Relaxed structures from a DFT study of a free-standing (010) film of 3 cation layers cut from polar orthorhombic (Pca21) Hf0.5Zr0.5O2; polar axis c, Hf and Zr in alternate planes, bare

They can include metastable forms, forms that only their symmetry keeps from distorting, and reference structures, such as a clean host or a free molecule. Many lattices were held, and may come from another functional. Learned potentials proposed many of the starting structures, and made any amorphous part.

A film (3 Hf, 12 O and 3 Zr atoms), relaxed in r2SCAN+rVV10:
18
Lattice="5.0614 0 0 -0.0189 5.2481 0 0 0 21.1" pbc="T T F"
O 0.383 1.639 7.025
O 2.91 0.713 7.052
Zr 3.828 2.202 7.977
Hf 1.302 0.249 8.113
O 0.022 3.871 8.798
O 2.542 3.864 8.934
O 2.455 1.267 9.483
O 4.986 1.295 9.478
Hf 1.234 2.824 10.292
Zr 3.778 4.986 10.336
O 0.634 4.544 11.182
O 3.02 3.227 11.388
O 3.142 0.483 12.056
O 0.48 1.851 12.092
Hf 1.356 0.309 12.976
Zr 3.876 2.62 13.076
O 5.04 4.197 13.739
O 2.396 1.754 14.075

A film (3 Hf, 12 O and 3 Zr atoms), relaxed in r2SCAN+rVV10:
18
Lattice="5.0614 0 0 -0.0189 5.2481 0 0 0 21.4" pbc="T T F"
O 0.281 1.089 6.987
O 2.843 0.452 7.158
Zr 3.784 1.887 7.912
Hf 1.303 0.026 8.313
O 2.237 3.339 8.469
O 0.013 1.392 9.435
O 2.572 1.007 9.708
O 0.194 4.149 9.809
Hf 1.507 2.716 10.401
Zr 4.149 0.236 10.996
O 2.924 3.772 11.357
O 0.424 1.659 11.849
O 2.938 1.287 12.527
O 0.096 4.433 12.594
Zr 3.923 2.951 13.305
Hf 1.34 0.486 13.473
O 2.578 4.178 14.114
O 0.14 1.758 14.413

A film (3 Hf, 12 O and 3 Zr atoms), relaxed in r2SCAN+rVV10:
18
Lattice="5.0614 0 0 -0.0189 5.2481 0 0 0 21.2" pbc="T T F"
O 4.708 1.531 6.998
O 2.15 4.178 7.019
Hf 0.857 0.261 7.885
Zr 3.38 2.877 7.859
O 2.305 1.376 8.727
O 4.826 4.011 8.702
O 0.024 1.08 9.729
O 2.545 3.686 9.755
Hf 1.444 2.186 10.607
Zr 3.969 4.817 10.61
O 2.846 1.054 11.479
O 0.319 3.666 11.461
O 0.541 1.322 12.462
O 3.074 3.961 12.494
Hf 1.986 0.193 13.303
Zr 4.508 2.809 13.335
O 3.188 1.464 14.202
O 0.671 4.109 14.186
